Relaxed point defects in ZnMo2O7 (P21)

Each is one defect in a periodic cell, named by the atoms that it adds and removes. Nearby atoms may have rearranged, and its site needn't be the most stable one. Unless it was free, the lattice is the bulk crystal's, which may come from another functional.

Ag in place of one Zn atom (AgMo24O84Zn11, atomic moments summing to 1 μB), loosely relaxed in r2SCAN:
120
Lattice="-4.9457 8.8428 -8.4462 -4.9457 -8.8428 -8.4462 -10.825 8.8428 6.3597" pbc="T T T"
O -10.059 -0.044 -15.698
Ag -9.291 0.307 -13.784
O -8.64 -1.982 -13.48
O -11.21 -0.115 -12.937
O -11.455 2.516 -12.503
Zn -10.844 4.378 -12.323
Mo -12.208 1.011 -12.043
O -8.445 0.83 -11.938
Mo -6.823 1.006 -11.31
O -12.503 5.061 -11.32
O -15.252 4.457 -11.211
O -7.27 -3.79 -10.631
O -13.316 2.484 -10.59
O -7.279 5.075 -10.627
Mo -13.71 4.168 -10.451
O -10.002 4.351 -10.512
O -11.927 0.242 -10.325
O -7.961 2.485 -9.841
Mo -8.448 4.142 -9.743
O -6.564 0.217 -9.606
Mo -17.168 8.632 -9.236
O -17.645 6.99 -9.055
O -13.775 4.676 -8.669
Mo -11.956 -0.264 -8.539
Mo -11.94 8.585 -8.522
O -15.598 8.847 -8.502
O -12.36 6.913 -8.381
O -18.299 9.663 -8.376
O -8.517 -4.193 -7.97
O -8.564 4.661 -7.967
Mo -6.732 8.532 -7.877
Mo -6.68 -0.288 -7.825
O -10.396 0.013 -7.802
O -10.379 8.851 -7.78
O -7.098 -1.961 -7.688
O -13.144 0.64 -7.653
O -7.152 6.864 -7.707
O -13.123 9.495 -7.638
O -5.129 -0.015 -7.073
O -7.879 0.626 -6.962
O -17.176 5.154 -6.93
Mo -13.527 5.412 -6.929
O -7.862 9.455 -6.937
Zn -14.799 8.81 -6.66
O -14.245 6.937 -6.484
Mo -8.277 -3.444 -6.239
O -11.94 5.195 -6.236
Mo -8.287 5.405 -6.234
O -14.538 4.294 -6.06
Zn -9.557 -0.039 -5.98
Zn -9.571 8.795 -5.959
O -16.673 8.745 -5.883
O -8.992 -1.913 -5.81
O -8.99 6.933 -5.771
O -6.696 -3.669 -5.531
O -6.703 5.17 -5.545
O -9.306 -4.549 -5.372
O -9.306 4.291 -5.367
O -16.922 11.372 -5.379
Zn -4.306 -0.054 -5.268
Zn -16.417 4.389 -5.273
Zn -16.41 13.264 -5.251
O -11.416 -0.12 -5.188
O -11.436 8.732 -5.159
O -3.738 -1.927 -5.105
O -14.023 0.756 -5.009
O -14.04 9.617 -4.996
O -11.732 2.517 -4.761
O -4.049 -4.564 -4.693
O -4.044 4.225 -4.682
O -11.738 11.368 -4.743
Zn -11.162 4.388 -4.578
Zn -11.169 13.241 -4.579
O -6.165 -0.133 -4.458
O -8.773 0.751 -4.313
Mo -12.438 0.988 -4.316
O -8.846 9.642 -4.298
Mo -12.458 9.846 -4.291
O -6.488 2.505 -4.044
Zn -5.887 4.376 -3.89
O -3.529 0.79 -3.645
Mo -7.196 0.98 -3.601
O -12.83 5.064 -3.587
O -12.819 13.931 -3.59
O -15.574 4.426 -3.458
O -15.574 13.322 -3.451
Mo -1.953 0.989 -2.926
O -13.601 2.476 -2.858
O -7.57 5.049 -2.896
O -10.321 4.433 -2.762
O -13.61 11.35 -2.84
Mo -14.019 4.151 -2.712
Mo -14.018 13.033 -2.708
O -12.157 0.245 -2.583
O -12.216 9.085 -2.562
O -8.366 2.473 -2.151
O -5.069 4.419 -2.056
Mo -8.766 4.152 -2.016
O -6.948 0.244 -1.86
O -3.1 2.469 -1.455
Mo -3.515 4.145 -1.309
O -1.793 0.179 -1.21
O -14.08 4.649 -0.927
O -14.086 13.561 -0.944
Mo -12.264 8.564 -0.782
O -12.676 6.887 -0.637
O -8.828 4.665 -0.234
O -10.706 8.844 -0.04
O -7.417 6.904 0.053
O -13.453 9.465 0.1
Mo -13.843 5.394 0.809
Mo -13.84 14.214 0.845
O -12.266 5.175 1.523
Mo -8.587 5.411 1.498
Zn -9.875 8.808 1.78
O -9.302 6.938 1.938
O -7.003 5.183 2.198
O -9.613 4.306 2.368
O -11.741 8.727 2.572
O -12.041 11.355 3.025

Li in place of one Zn atom (LiMo12O42Zn5, charge +1), loosely relaxed in r2SCAN:
60
Lattice="4.9457 0 8.4462 5.2569 -8.8428 0.6955 10.825 0 -6.3597" pbc="T T T"
O 12.349 -4.056 -5.263
Mo 12.736 -3.404 -3.486
O 9.053 -3.704 -3.411
O 15.42 -8.359 -3.171
O 12.051 -1.911 -2.999
O 14.335 -3.65 -2.803
Li 11.794 -0.043 -2.697
O 11.731 -4.551 -2.609
O 9.631 -0.051 -2.588
O 9.433 -6.379 -1.83
Zn 9.931 -4.485 -1.781
O 12.189 -8.051 -1.737
O 14.398 -6.298 -1.575
Mo 8.587 -7.868 -1.533
Zn 15.193 -4.485 -1.205
Mo 13.637 -7.691 -0.9
O 5.478 -4.205 -0.818
O 8.293 -3.848 -0.778
O 17.766 -8.258 -0.318
O 7.229 -6.372 -0.249
O 13.551 -3.804 -0.158
Mo 6.963 -4.681 -0.022
O 10.848 -4.385 0.063
O 8.702 -8.568 0.215
O 12.796 -6.441 0.517
O 14.037 -8.778 0.577
O 15.959 -4.836 0.643
Mo 12.398 -4.711 0.739
Mo 3.362 -0.24 1.325
O 3.091 -1.945 1.441
Mo 17.499 -4.767 1.493
O 18.18 -6.361 1.614
Mo 8.689 -0.449 1.724
O 6.882 -4.315 1.796
O 8.278 -2.115 1.895
O 19.881 -8.343 2.122
O 12.425 -4.151 2.496
O 10.199 -0.193 2.55
O 7.311 -8.307 2.808
O 10.075 -8.673 2.919
O 13.898 -1.761 3.024
Mo 14.084 -0.07 3.049
O 12.751 -8.381 3.253
Mo 7.181 -3.485 3.485
O 6.482 -1.94 3.874
Zn 5.86 -0.073 3.854
O 17.802 -8.249 4.112
O 8.772 -3.675 4.194
Mo 12.444 -3.515 4.289
O 6.184 -4.573 4.406
Zn 10.943 -0.201 4.394
O 11.724 -1.963 4.645
O 11.389 -4.632 5.074
O 4.262 -0.176 5.118
O 9.28 -0.187 5.376
O 9.038 -6.357 5.867
Zn 9.471 -4.439 5.9
O 12.041 -7.973 6.017
Mo 8.507 -7.846 6.606
O 7.772 -3.833 6.887

Li in place of one Zn atom (LiMo12O42Zn5, atomic moments summing to 0.8 μB), loosely relaxed in r2SCAN:
60
Lattice="4.9457 0 8.4462 5.2569 -8.8428 0.6955 10.825 0 -6.3597" pbc="T T T"
O 12.593 -4.329 -5.149
O 10.689 -0.026 -5.023
O 13.196 -8.22 -4.195
Mo 12.85 -3.43 -3.533
O 9.047 -3.627 -3.395
O 12.278 -1.753 -3.02
O 14.378 -3.824 -2.842
O 11.671 -4.243 -2.556
Li 16.609 -8.79 -2.436
O 9.507 -0.282 -2.388
O 9.328 -6.274 -1.948
Zn 9.813 -4.382 -1.724
O 12.225 -8.078 -1.542
Mo 8.597 -7.801 -1.514
O 14.618 -6.458 -1.274
Zn 15.143 -4.595 -1.067
O 17.562 -8.16 -0.785
Mo 13.831 -7.965 -0.849
O 5.444 -4.452 -0.683
O 8.166 -3.722 -0.735
O 13.506 -3.831 -0.166
O 7.464 -6.338 -0.048
O 10.73 -4.385 0.043
Mo 6.985 -4.68 0.105
O 8.785 -8.617 0.225
O 12.66 -6.371 0.619
Mo 12.297 -4.694 0.757
O 15.963 -4.587 0.781
O 14.046 -8.654 0.918
Mo 3.419 -0.188 1.319
O 17.984 -6.471 1.35
Mo 17.542 -4.814 1.482
O 2.758 -1.872 1.542
O 19.407 -8.694 1.59
O 6.88 -4.171 1.884
Mo 8.741 -0.281 2.007
O 5.012 -0.12 1.995
O 8.372 -1.964 2.183
O 12.277 -4.204 2.54
Mo 14.093 -0.308 2.702
O 7.719 -7.903 2.834
O 13.666 -1.988 2.879
O 15.536 -8.777 3.456
O 12.76 -8.234 3.543
Mo 7.176 -3.447 3.621
Zn 5.901 -0.048 3.872
O 6.498 -1.91 4.078
O 8.758 -3.701 4.303
Mo 12.447 -3.416 4.271
O 6.144 -4.544 4.5
Zn 11.191 -0.009 4.529
O 4.076 -0.206 4.606
O 11.692 -1.901 4.681
O 11.402 -4.533 5.112
O 9.309 -0.068 5.38
O 9.006 -6.4 5.786
Zn 9.562 -4.544 5.932
Mo 8.311 -7.95 6.218
O 11.976 -8.012 6.202
O 7.868 -3.881 6.943

Li in place of one Zn atom (LiMo12O42Zn5, charge +3), loosely relaxed in r2SCAN:
60
Lattice="4.9457 0 8.4462 5.2569 -8.8428 0.6955 10.825 0 -6.3597" pbc="T T T"
O 12.514 -4.275 -5.378
O 15.843 -8.465 -4.107
O 13.056 -8.262 -3.979
Mo 12.882 -3.332 -3.872
O 14.327 -3.937 -3.172
O 11.614 -3.58 -2.762
Li 16.623 -7.299 -2.745
O 4.576 -0.155 -2.592
O 9.339 -6.39 -2.017
Zn 9.856 -4.466 -1.949
O 10.052 -0.419 -1.825
Mo 8.644 -7.845 -1.355
O 14.81 -6.589 -1.418
Zn 15.165 -4.603 -1.395
O 12.673 -8.536 -1.294
O 5.569 -4.48 -1.054
O 11.266 -0.515 -1.132
O 17.432 -8.296 -1.008
O 8.298 -3.775 -0.91
Mo 14.022 -7.866 -0.501
O 13.485 -3.899 -0.539
O 10.858 -4.696 -0.227
O 7.504 -6.356 -0.145
Mo 7.035 -4.679 -0.134
O 15.943 -4.367 0.435
O 8.7 -8.575 0.51
O 12.998 -6.443 0.517
Mo 12.414 -4.749 0.517
O 17.625 -6.526 1.058
O 14.404 -8.505 1.205
Mo 17.426 -4.818 1.221
O 6.765 -4.135 1.61
O 19.273 -8.458 1.739
O 2.304 -1.552 2.039
O 8.306 -2.089 2.127
O 12.37 -3.974 2.167
Mo 8.768 -0.422 2.186
Mo 8.499 -8.802 2.274
O 4.792 -0.054 2.306
Mo 14.061 -0.138 2.895
O 7.699 -7.47 2.956
O 13.875 -1.851 3.013
O 10.194 -0.259 3.149
Mo 7.121 -3.617 3.4
O 12.718 -8.415 3.64
O 6.363 -2.168 4.01
Zn 5.915 -0.249 4.043
O 6.114 -4.876 4.13
O 8.688 -3.918 4.089
Mo 12.503 -3.568 4.056
O 11.387 -4.759 4.663
O 14.029 -4.002 4.756
O 11.859 -2.123 4.779
Zn 11.22 -0.288 4.829
O 4.05 -0.323 4.926
Zn 9.634 -4.635 5.654
O 8.98 -6.553 5.826
O 12.106 -8.284 6.297
Mo 8.242 -8.007 6.342
O 7.895 -4.074 6.739

Sb in place of one Mo atom (Mo11O42SbZn6, charge -1), loosely relaxed in r2SCAN:
60
Lattice="4.9457 0 8.4462 5.2569 -8.8428 0.6955 10.825 0 -6.3597" pbc="T T T"
O 12.649 -4.24 -5.214
O 10.585 -0.014 -5.062
Mo 12.772 -3.545 -3.492
O 9.033 -3.738 -3.428
Zn 11.451 -0.125 -3.254
O 12.015 -2.001 -3.165
O 14.326 -3.724 -2.697
O 11.711 -4.612 -2.604
O 9.613 -0.118 -2.388
O 9.374 -6.373 -1.89
Zn 9.858 -4.479 -1.773
O 12.275 -8.043 -1.543
Mo 8.694 -7.914 -1.445
O 14.578 -6.31 -1.265
Zn 15.161 -4.426 -0.993
O 17.481 -8.177 -0.862
Mo 13.856 -7.829 -0.834
O 8.108 -3.882 -0.813
O 5.45 -4.829 -0.717
O 13.431 -3.723 -0.074
O 10.682 -4.34 0.03
O 7.587 -6.474 0.091
Mo 6.985 -4.847 0.1
O 9.013 -8.684 0.259
O 12.642 -6.322 0.588
Mo 12.241 -4.647 0.774
O 15.896 -4.418 0.82
O 14.072 -8.532 0.924
Sb 17.656 -4.691 1.343
O 18.183 -6.493 1.441
Mo 3.597 -0.289 1.363
O 3.302 -1.976 1.531
O 19.235 -8.752 1.581
O 6.805 -4.206 1.838
O 8.191 -1.92 2.024
Mo 8.72 -0.276 1.989
O 12.163 -4.202 2.57
Mo 13.962 -0.308 2.654
O 10.297 -0.174 2.73
O 7.555 -8.285 2.846
O 10.346 -8.73 2.872
O 13.526 -1.984 2.876
Mo 7.121 -3.428 3.555
O 12.865 -8.196 3.651
O 6.392 -1.904 4.009
Zn 5.915 -0.002 3.996
O 8.745 -3.592 4.137
O 18.042 -8.208 4.229
Mo 12.421 -3.421 4.298
O 6.194 -4.554 4.508
Zn 11.19 -0.045 4.541
O 11.772 -1.895 4.835
O 11.32 -4.506 5.117
O 9.376 -0.157 5.374
O 9.377 -8.705 5.532
O 8.653 -6.173 5.53
Zn 9.482 -4.418 5.903
O 12.04 -8.127 6.35
Mo 8.141 -7.683 6.269
O 8.044 -3.523 6.903

Sb in place of one Mo atom (Mo11O42SbZn6, charge +1), loosely relaxed in r2SCAN:
60
Lattice="4.9457 0 8.4462 5.2569 -8.8428 0.6955 10.825 0 -6.3597" pbc="T T T"
O 13.312 -4.323 -5.223
O 10.684 -0.267 -5.145
Mo 12.939 -3.632 -3.525
O 9.015 -3.949 -3.357
O 12.016 -2.159 -3.297
Zn 11.502 -0.285 -3.241
O 11.849 -4.823 -2.849
O 14.326 -3.647 -2.483
O 9.735 -0.129 -2.411
Zn 10.112 -4.569 -1.885
O 12.402 -8.085 -1.611
O 9.342 -6.298 -1.483
Mo 8.73 -7.92 -1.399
O 14.695 -6.32 -1.134
Zn 15.322 -4.467 -0.87
O 7.578 -3.811 -0.892
Mo 13.956 -7.867 -0.849
O 4.662 -4.348 -0.836
O 17.536 -8.391 -0.654
O 10.921 -4.058 -0.2
Mo 6.354 -4.549 0.015
O 6.755 -6.192 0.112
O 13.769 -3.874 0.215
O 8.751 -8.585 0.339
O 12.509 -6.324 0.502
Mo 12.299 -4.638 0.75
O 16.642 -4.425 0.757
O 13.993 -0.325 0.774
O 14.145 -8.491 0.92
Mo 3.595 -0.143 1.472
O 6.411 -3.836 1.709
O 3.518 -1.838 1.696
O 18.536 -6.804 1.856
O 8.126 -1.846 2.004
Mo 8.786 -0.247 1.983
O 12.077 -4.297 2.561
Mo 14.066 -0.614 2.634
O 10.35 -0.262 2.752
O 10.349 -8.4 2.854
O 7.525 -8.254 3.03
O 13.662 -2.277 2.962
Mo 6.975 -3.226 3.439
O 12.99 -8.088 3.631
O 8.62 -3.537 4.025
O 6.312 -1.714 3.986
O 18.171 -8.519 4.213
O 6.079 -4.41 4.315
Mo 12.44 -3.614 4.307
Zn 11.265 -8.584 4.607
Zn 11.276 -0.187 4.553
O 11.755 -2.102 4.811
O 11.319 -4.771 5.063
Zn 9.45 -4.71 5.285
O 9.482 -0.088 5.425
O 9.485 -8.166 5.516
O 8.15 -5.895 6.024
O 12.111 -8.023 6.308
Mo 8.112 -7.834 6.518
O 6.994 -3.396 6.831
Sb 7.672 -4.941 7.782

Sb in place of one Mo atom (Mo11O42SbZn6, charge +3), loosely relaxed in r2SCAN:
60
Lattice="4.9457 0 8.4462 5.2569 -8.8428 0.6955 10.825 0 -6.3597" pbc="T T T"
O 12.633 -4.605 -5.171
O 15.804 -8.521 -4.291
Mo 12.631 -3.739 -3.523
O 11.852 -2.182 -3.456
Zn 11.452 -0.251 -3.283
O 9.078 -3.537 -3.066
O 14.278 -3.628 -2.923
O 11.749 -4.802 -2.474
O 9.649 -0.23 -2.394
Zn 10.014 -4.396 -1.583
O 12.345 -8.144 -1.528
Mo 8.516 -7.673 -1.431
O 8.97 -6.004 -1.425
Zn 15.025 -4.528 -1.38
O 14.667 -6.404 -1.33
O 17.577 -8.251 -0.945
Mo 13.921 -7.917 -0.857
O 6.757 -4.142 -0.507
O 13.79 -3.849 -0.034
O 10.93 -4.155 0.118
O 8.911 -8.612 0.211
O 6.917 -6.737 0.262
O 4.325 -5.304 0.427
O 12.739 -6.327 0.598
Mo 6.169 -5.234 0.618
Mo 12.482 -4.638 0.823
O 14.168 -8.676 0.902
O 16.97 -4.058 0.872
O 3.18 -2.37 0.888
Mo 3.633 -0.602 1.121
O 19.161 -8.576 1.557
O 8.041 -2.207 1.943
Mo 8.712 -0.505 1.878
O 5.136 -0.45 1.952
O 6.582 -4.523 2.305
O 12.586 -4.18 2.615
O 10.204 -0.465 2.726
Mo 13.991 -0.176 2.715
O 7.703 -8.715 2.798
O 13.779 -1.858 3.02
O 12.869 -8.347 3.445
Mo 7.35 -3.261 3.472
O 8.86 -3.782 4.068
O 17.94 -8.217 4.219
O 6.826 -1.776 4.193
Mo 12.587 -3.437 4.38
Zn 11.281 -8.837 4.533
Zn 11.139 -0.09 4.578
O 4.208 -0.012 4.554
O 11.697 -1.986 4.72
O 6.179 -4.206 4.875
O 11.54 -4.671 5.06
Zn 9.748 -4.621 5.672
O 14.624 -8.449 5.999
O 8.718 -6.257 6.086
O 6.153 -3.279 6.09
Mo 8.296 -7.967 6.164
O 11.948 -7.907 6.187
O 8.992 -3.326 6.837
Sb 7.934 -3.994 8.208

Sb in place of one Mo atom (Mo11O42SbZn6, atomic moments summing to 0.8 μB), loosely relaxed in r2SCAN:
60
Lattice="4.9457 0 8.4462 5.2569 -8.8428 0.6955 10.825 0 -6.3597" pbc="T T T"
O 12.487 -4.143 -5.274
O 15.858 -8.745 -4.214
O 13.077 -8.204 -4.135
O 9.11 -3.649 -3.459
Mo 12.709 -3.455 -3.517
Zn 11.478 -0.041 -3.133
O 12.011 -1.928 -3.043
O 14.297 -3.69 -2.839
O 11.695 -4.582 -2.661
O 9.632 -0.089 -2.268
O 9.254 -6.37 -1.976
Zn 9.855 -4.498 -1.81
O 12.281 -8.064 -1.489
Mo 8.578 -7.9 -1.489
O 14.545 -6.284 -1.291
Zn 15.148 -4.374 -1.183
O 17.507 -8.058 -0.806
Mo 13.846 -7.792 -0.77
O 8.196 -3.858 -0.783
O 5.434 -4.404 -0.743
O 13.447 -3.754 -0.166
O 7.321 -6.432 -0.139
Mo 6.955 -4.748 0.042
O 10.727 -4.434 -0.006
O 8.886 -8.542 0.276
O 12.729 -6.334 0.645
Mo 12.285 -4.658 0.749
O 15.943 -4.34 0.655
O 14.07 -8.556 0.999
O 17.899 -6.312 1.267
Mo 3.543 -0.282 1.343
Mo 17.508 -4.63 1.381
O 3.073 -1.94 1.411
O 19.33 -8.537 1.677
O 6.87 -4.314 1.85
Mo 8.705 -0.273 2.044
O 8.189 -1.972 2.136
O 5.096 -0.108 2.141
O 12.236 -4.135 2.526
Mo 14.014 -0.219 2.757
O 10.25 -0.075 2.806
O 7.612 -8.228 2.928
O 13.647 -1.899 2.878
Sb 7.418 -3.391 3.464
O 12.814 -8.202 3.641
Zn 5.858 -0.228 3.969
O 9.109 -3.822 4.079
Mo 12.459 -3.468 4.297
O 6.316 -2.097 4.263
O 6.203 -4.569 4.501
Zn 11.17 -0.086 4.633
O 3.993 -0.199 4.748
O 11.719 -1.958 4.768
O 11.521 -4.635 5.165
O 9.334 -0.165 5.438
O 9.044 -6.383 5.825
Zn 9.561 -4.48 5.859
O 11.956 -8.235 6.255
Mo 8.267 -7.87 6.273
O 7.884 -3.745 6.852

Sb in place of one Mo atom (Mo11O42SbZn6, charge +2, atomic moments summing to 0.9 μB), loosely relaxed in r2SCAN:
60
Lattice="4.9457 0 8.4462 5.2569 -8.8428 0.6955 10.825 0 -6.3597" pbc="T T T"
O 12.255 -4.194 -5.223
O 10.63 -0.442 -5.084
O 9.021 -3.839 -3.482
Mo 12.87 -3.367 -3.376
Zn 11.402 -0.198 -3.218
O 11.753 -4.515 -2.69
O 14.436 -3.729 -2.694
O 12.255 -1.896 -2.69
O 9.617 -0.209 -2.462
O 9.306 -6.461 -1.956
Zn 9.908 -4.602 -1.842
O 12.264 -8.229 -1.544
Mo 8.548 -7.967 -1.547
O 14.515 -6.412 -1.446
Zn 14.985 -4.569 -1.016
Mo 13.852 -7.93 -0.896
O 8.325 -3.85 -0.757
O 17.439 -8.213 -0.709
O 5.551 -4.121 -0.589
O 7.263 -6.356 -0.178
O 10.715 -4.728 -0.005
O 13.367 -3.868 -0.036
Mo 7.065 -4.667 0.097
O 8.598 -8.67 0.239
O 12.796 -6.53 0.583
O 15.953 -4.664 0.654
O 14.279 -8.659 0.829
Mo 12.245 -4.899 0.801
Mo 3.337 -0.402 1.281
O 19.203 -8.731 1.541
O 2.846 -2.091 1.461
Mo 8.807 -0.3 1.892
O 7.079 -4.314 1.97
O 8.316 -1.975 1.997
O 4.911 -0.186 1.978
O 18.225 -4.664 2.493
O 12.112 -4.463 2.608
Mo 13.989 -0.556 2.648
O 13.464 -2.191 2.749
O 10.292 -0.071 2.78
O 7.471 -8.315 2.923
O 12.812 -8.216 3.359
Mo 7.401 -3.324 3.507
O 6.497 -1.889 3.885
O 9.003 -3.371 4.15
O 18.15 -8.464 4.283
Mo 12.381 -3.631 4.287
Zn 11.201 -8.815 4.38
Zn 11.133 -0.199 4.58
O 6.583 -4.48 4.73
O 11.678 -2.083 4.734
O 9.363 -8.341 5.229
O 11.336 -4.665 5.249
O 9.291 -0.27 5.429
O 11.967 -8.147 6.085
Zn 9.828 -3.676 6.054
Mo 8.143 -7.846 6.32
O 8.166 -6.021 6.566
Sb 6.94 -4.466 6.733
O 8.126 -3.043 6.719

Zr in place of one Mo atom (Mo11O42Zn6Zr, charge -2), loosely relaxed in r2SCAN:
60
Lattice="4.9457 0 8.4462 5.2569 -8.8428 0.6955 10.825 0 -6.3597" pbc="T T T"
O 10.528 -0.073 -5.145
O 12.78 -4.153 -4.937
O 9.058 -3.812 -3.418
Mo 12.778 -3.467 -3.272
Zn 11.42 -0.057 -3.328
O 11.976 -1.916 -3.134
O 14.357 -3.556 -2.493
O 11.722 -4.541 -2.368
O 9.599 -0.003 -2.421
O 9.454 -6.397 -1.866
Zn 9.83 -4.472 -1.687
O 12.248 -8.015 -1.58
Mo 8.763 -7.935 -1.432
O 14.48 -6.212 -1.281
O 17.499 -8.152 -0.952
Mo 13.813 -7.752 -0.851
Zn 15.183 -4.353 -0.893
O 8.017 -3.92 -0.882
O 5.454 -5.091 -0.771
O 7.7 -6.517 0.135
Mo 6.958 -4.943 0.06
O 13.319 -3.7 0.053
O 10.553 -4.317 0.169
O 9.121 -8.725 0.256
O 12.548 -6.343 0.571
Mo 12.143 -4.671 0.841
O 16.022 -4.425 0.765
O 14.085 -8.468 0.908
O 13.849 -0.08 0.857
O 18.416 -6.504 1.266
Mo 3.643 -0.166 1.395
Zr 17.775 -4.637 1.479
O 6.68 -4.217 1.745
O 3.455 -1.844 1.676
O 8.069 -1.925 1.856
Mo 8.703 -0.32 1.934
O 12.142 -4.316 2.648
Mo 13.89 -0.398 2.596
O 7.496 -8.206 2.737
O 10.277 -0.365 2.689
O 13.437 -2.081 2.879
O 10.319 -8.452 2.955
Mo 7.067 -3.431 3.455
O 12.905 -8.238 3.653
O 6.377 -1.892 3.945
O 8.718 -3.612 3.951
O 17.979 -8.245 4.153
Mo 12.451 -3.43 4.332
O 6.179 -4.568 4.406
Zn 11.198 -0.105 4.507
Zn 11.165 -8.829 4.738
O 11.852 -1.901 4.936
O 11.308 -4.489 5.131
O 8.738 -6.256 5.284
O 9.406 -0.18 5.349
O 9.428 -8.755 5.652
Zn 9.435 -4.454 5.761
Mo 8.149 -7.636 6.204
O 12.103 -8.117 6.369
O 8.156 -3.573 6.814

Zr in place of one Mo atom (Mo11O42Zn6Zr), loosely relaxed in r2SCAN:
60
Lattice="4.9457 0 8.4462 5.2569 -8.8428 0.6955 10.825 0 -6.3597" pbc="T T T"
O 12.312 -4.355 -5.249
O 15.934 -8.672 -4.321
O 13.136 -8.226 -4.187
Mo 12.533 -3.524 -3.553
O 9.121 -3.563 -3.328
O 11.808 -1.979 -3.176
Zn 11.526 -0.039 -3.235
O 14.12 -3.646 -2.875
O 11.605 -4.634 -2.581
O 9.285 -6.427 -1.925
O 14.936 -8.719 -1.676
Zn 9.81 -4.533 -1.703
Mo 8.605 -7.977 -1.511
O 12.338 -7.882 -1.545
O 14.584 -6.058 -1.395
Zn 15.045 -4.089 -1.156
O 17.556 -8.101 -0.897
Mo 13.915 -7.577 -0.859
O 8.151 -4.029 -0.697
O 5.376 -4.625 -0.616
O 7.328 -6.676 -0.13
O 13.444 -3.495 -0.064
Mo 6.937 -4.996 0.095
O 10.742 -4.303 0.085
O 8.936 -8.734 0.221
O 12.813 -6.147 0.595
O 15.949 -4.526 0.562
Mo 12.315 -4.502 0.806
O 14.184 -8.327 0.922
O 17.875 -6.494 1.266
O 2.871 -2.105 1.264
Mo 3.549 -0.521 1.261
Mo 17.456 -4.817 1.403
O 19.307 -8.727 1.615
O 6.968 -4.6 1.868
Mo 8.767 -0.036 1.968
O 8.486 -1.788 2.063
O 5.12 -0.564 2.066
O 12.264 -4.111 2.616
Mo 14.077 -0.256 2.731
O 7.735 -8.364 2.882
O 13.77 -1.936 2.96
Zr 7.662 -3.287 3.275
O 15.478 -8.496 3.527
O 12.692 -8.152 3.49
Zn 5.845 -0.278 3.892
O 9.04 -4.01 4.265
O 5.852 -3.321 4.292
Mo 12.489 -3.415 4.384
O 6.567 -2.034 4.563
O 11.721 -1.887 4.744
O 4.016 -0.312 4.686
Zn 16.473 -8.82 5.314
O 11.571 -4.571 5.281
O 9.389 -0.199 5.389
O 9.123 -6.513 5.897
Zn 9.603 -4.592 5.983
O 12.018 -8.267 6.151
Mo 8.296 -7.993 6.239
O 7.857 -3.918 6.944

Zr in place of one Mo atom (Mo11O42Zn6Zr, charge +2), loosely relaxed in r2SCAN:
60
Lattice="4.9457 0 8.4462 5.2569 -8.8428 0.6955 10.825 0 -6.3597" pbc="T T T"
O 12.897 -4.418 -5.297
O 15.693 -8.715 -4.606
Mo 12.675 -3.57 -3.656
O 11.832 -2.045 -3.578
Zn 11.352 -0.153 -3.446
O 9.019 -3.525 -3.195
O 14.202 -3.567 -2.786
O 11.648 -4.628 -2.744
O 9.618 -0.163 -2.508
O 9.3 -6.208 -1.696
Zn 9.93 -4.37 -1.661
O 12.313 -8.051 -1.519
Mo 8.622 -7.791 -1.523
Zn 14.919 -4.524 -1.286
O 14.674 -6.414 -1.07
O 17.464 -8.271 -0.781
Mo 13.894 -7.961 -0.823
O 7.967 -3.874 -0.587
O 5.105 -4.582 -0.376
O 10.912 -4.141 0.001
Mo 18.927 -8.022 0.085
O 7.245 -6.409 0.121
O 13.788 -3.88 0.125
O 8.798 -8.589 0.166
Mo 6.809 -4.776 0.289
O 13.686 -0.592 0.624
O 12.604 -6.331 0.693
O 14.023 -8.83 0.863
Mo 12.379 -4.636 0.851
Mo 3.532 -0.197 1.28
O 3.378 -1.901 1.387
O 18.9 -7.133 1.963
Mo 8.76 -0.493 1.952
O 6.803 -4.324 2.085
O 8.229 -2.16 2.254
Mo 13.801 -0.242 2.536
O 12.301 -4.149 2.623
O 10.333 -0.301 2.635
O 10.273 -8.518 2.75
O 7.45 -8.298 2.82
O 13.487 -1.891 3.068
O 12.933 -8.318 3.521
Mo 7.026 -3.269 3.662
O 6.241 -1.766 3.924
O 17.931 -8.192 4.224
Mo 12.497 -3.318 4.352
Zn 11.184 -8.62 4.504
O 5.968 -4.307 4.63
Zn 11.162 -0.026 4.562
O 8.494 -3.425 4.704
O 11.633 -1.916 4.89
O 11.436 -4.599 5.06
Zn 9.663 -4.942 5.307
O 9.397 -8.501 5.414
O 14.599 -8.803 5.958
O 8.377 -6.053 6.117
O 11.998 -7.892 6.16
O 7.701 -3.25 6.693
O 6.637 -3.937 6.865
Zr 8.109 -5.201 8.04

Zr in place of one Mo atom (Mo11O42Zn6Zr, charge -1, atomic moments summing to 0.8 μB), loosely relaxed in r2SCAN:
60
Lattice="4.9457 0 8.4462 5.2569 -8.8428 0.6955 10.825 0 -6.3597" pbc="T T T"
O 12.493 -4.249 -5.127
O 10.597 0.001 -5.009
O 13.083 -8.275 -4.146
O 9.181 -3.661 -3.495
Mo 12.679 -3.416 -3.43
O 11.937 -1.885 -3.022
O 14.257 -3.551 -2.742
Zn 16.721 -8.836 -2.51
O 11.718 -4.542 -2.504
O 9.623 -0.02 -2.375
O 9.351 -6.372 -1.993
Zn 9.854 -4.481 -1.773
O 12.256 -8.09 -1.505
Mo 8.577 -7.871 -1.545
O 14.473 -6.22 -1.343
Zn 15.131 -4.352 -1.065
O 17.494 -8.002 -0.864
Mo 13.833 -7.758 -0.834
O 8.209 -3.827 -0.835
O 5.392 -4.403 -0.68
O 7.371 -6.472 -0.221
O 13.458 -3.722 -0.064
Mo 6.986 -4.783 -0.024
O 10.708 -4.367 0.078
O 8.827 -8.614 0.208
O 12.666 -6.332 0.604
Mo 12.268 -4.656 0.799
O 14.17 -8.456 0.919
O 15.859 -4.58 0.866
Mo 3.465 -0.275 1.286
O 17.928 -6.443 1.385
O 2.973 -1.927 1.419
Mo 17.459 -4.771 1.531
O 19.278 -8.675 1.617
O 7.002 -4.445 1.726
O 8.283 -1.9 1.987
Mo 8.747 -0.219 1.964
O 5.018 -0.069 2.064
O 12.214 -4.247 2.604
Mo 13.983 -0.305 2.708
O 7.55 -8.165 2.846
O 13.597 -1.98 2.839
O 10.268 -0.04 2.8
O 12.791 -8.184 3.523
Zr 7.5 -3.414 3.474
Zn 5.842 -0.152 3.888
O 6.579 -1.857 4.24
O 9.184 -3.762 4.288
Mo 12.484 -3.543 4.358
O 6.058 -4.221 4.58
Zn 11.151 -0.169 4.623
O 3.987 -0.125 4.69
O 11.748 -2.023 4.829
O 11.658 -4.723 5.296
O 9.308 -0.176 5.399
O 9.014 -6.348 5.896
Zn 9.562 -4.424 5.984
O 11.973 -8.078 6.141
Mo 8.237 -7.85 6.264
O 7.756 -3.823 6.99
